Relaxed structures: Ca2Ir3O8

One point defect at a time was put into Ca2Ir3O8: Ir vacancy; Ca interstitial. The perfect cell has 26 atoms. Its lattice was held, and the atoms relaxed.

Ca2Ir3O8 (R-3m), relaxed in r2SCAN (VASP):
{"group": "R-3m", "cell": {"a": 6.285, "c": 15.01}, "sites": [["Ca", "6c", 0, 0, 0.3538], ["Ir", "9d", 0, 0.5, 0.5], ["O", "6c", 0, 0, 0.1038], ["O", "18h", 0.0352, 0.5176, 0.9019]]}

Ca2Ir3O8 (R-3m), relaxed in PBEsol (VASP):
{"group": "R-3m", "cell": {"a": 6.27, "c": 14.851}, "sites": [["Ca", "6c", 0, 0, 0.3538], ["Ir", "9d", 0, 0.5, 0.5], ["O", "6c", 0, 0, 0.1044], ["O", "18h", 0.0353, 0.5176, 0.902]]}

A neutral Ir vacancy in Ca2Ir3O8 (R-3m), 26-atom cell, relaxed in r2SCAN (VASP):
{"group": "C2/m", "cell": {"a": 10.886, "b": 6.285, "c": 10.644, "beta": 109.93}, "sites": [["Ca", "4i", 0.0721, 0, 0.7191], ["Ca", "4i", 0.073, 0.5, 0.2214], ["Ir", "2a", 0, 0, 0], ["Ir", "4e", 0.25, 0.25, 0], ["Ir", "4f", 0.25, 0.25, 0.5], ["O", "4i", 0.1979, 0, 0.0937], ["O", "4i", 0.211, 0.5, 0.5924], ["O", "4i", 0.2149, 0, 0.6021], ["O", "4i", 0.2186, 0.5, 0.1025], ["O", "8j", 0.0587, 0.224, 0.8992], ["O", "8j", 0.0784, 0.25, 0.3827]]}

A neutral Ir vacancy in Ca2Ir3O8 (R-3m), 26-atom cell, relaxed in PBEsol (VASP):
{"group": "C2/m", "cell": {"a": 10.859, "b": 6.27, "c": 10.542, "beta": 110.08}, "sites": [["Ca", "4i", 0.0714, 0, 0.7183], ["Ca", "4i", 0.073, 0.5, 0.222], ["Ir", "2a", 0, 0, 0], ["Ir", "4e", 0.25, 0.25, 0], ["Ir", "4f", 0.25, 0.25, 0.5], ["O", "4i", 0.1976, 0, 0.0927], ["O", "4i", 0.2119, 0.5, 0.5932], ["O", "4i", 0.2152, 0, 0.6019], ["O", "4i", 0.2188, 0.5, 0.1028], ["O", "8j", 0.0587, 0.2241, 0.8992], ["O", "8j", 0.077, 0.2506, 0.3815]]}

A neutral Ca interstitial in Ca2Ir3O8 (R-3m), 26-atom cell, relaxed in r2SCAN (VASP):
27
Lattice="-3.1425 5.4431 0 3.1425 5.4431 0 0 -3.6287 -10.0064" pbc="T T T"
Ca 0.021 -0.215 -9.626
O -1.291 4.426 -8.593
O 1.333 4.426 -8.593
O 0.021 1.883 -8.485
O 0.021 7.265 -8.444
Ir -1.539 2.722 -7.467
Ir 1.581 2.722 -7.467
Ir 0.021 5.44 -7.391
O 0.021 -1.917 -6.53
O 0.021 3.605 -6.486
O -1.725 1.04 -6.42
O 1.766 1.04 -6.42
Ca 0.021 0.075 -5.298
Ca 0.021 7.35 -4.711
O 0.021 9.358 -3.596
O 0.021 3.669 -3.513
O -1.679 6.329 -3.521
O 1.72 6.329 -3.52
Ir -1.55 4.57 -2.566
Ir 1.591 4.57 -2.565
Ir 0.021 1.878 -2.544
O 0.021 0.114 -1.587
O -1.47 2.835 -1.445
O 1.511 2.835 -1.445
O 0.021 5.071 -1.423
Ca 0.022 6.863 -0.322
Ca 0.021 9.507 -0.12

A neutral Ca interstitial in Ca2Ir3O8 (R-3m), 26-atom cell, relaxed in PBEsol (VASP):
27
Lattice="-3.1348 5.4297 0 3.1348 5.4297 0 0 -3.6198 -9.9007" pbc="T T T"
Ca 0.021 -0.209 -9.518
O -1.288 4.41 -8.502
O 1.33 4.41 -8.502
O 0.021 1.876 -8.39
O 0.021 7.246 -8.347
Ir -1.536 2.713 -7.392
Ir 1.578 2.713 -7.392
Ir 0.021 5.425 -7.319
O 0.021 -1.915 -6.462
O -1.723 1.035 -6.351
O 1.765 1.035 -6.351
O 0.021 3.593 -6.429
Ca 0.021 0.075 -5.243
Ca 0.021 7.334 -4.659
O 0.02 9.341 -3.561
O 0.02 3.663 -3.464
O -1.676 6.315 -3.483
O 1.717 6.315 -3.483
Ir 0.021 1.877 -2.515
Ir -1.548 4.561 -2.531
Ir 1.589 4.561 -2.531
O 0.02 0.119 -1.58
O -1.463 2.828 -1.436
O 1.504 2.828 -1.436
O 0.02 5.057 -1.401
Ca 0.021 6.844 -0.317
Ca 0.021 9.485 -0.13
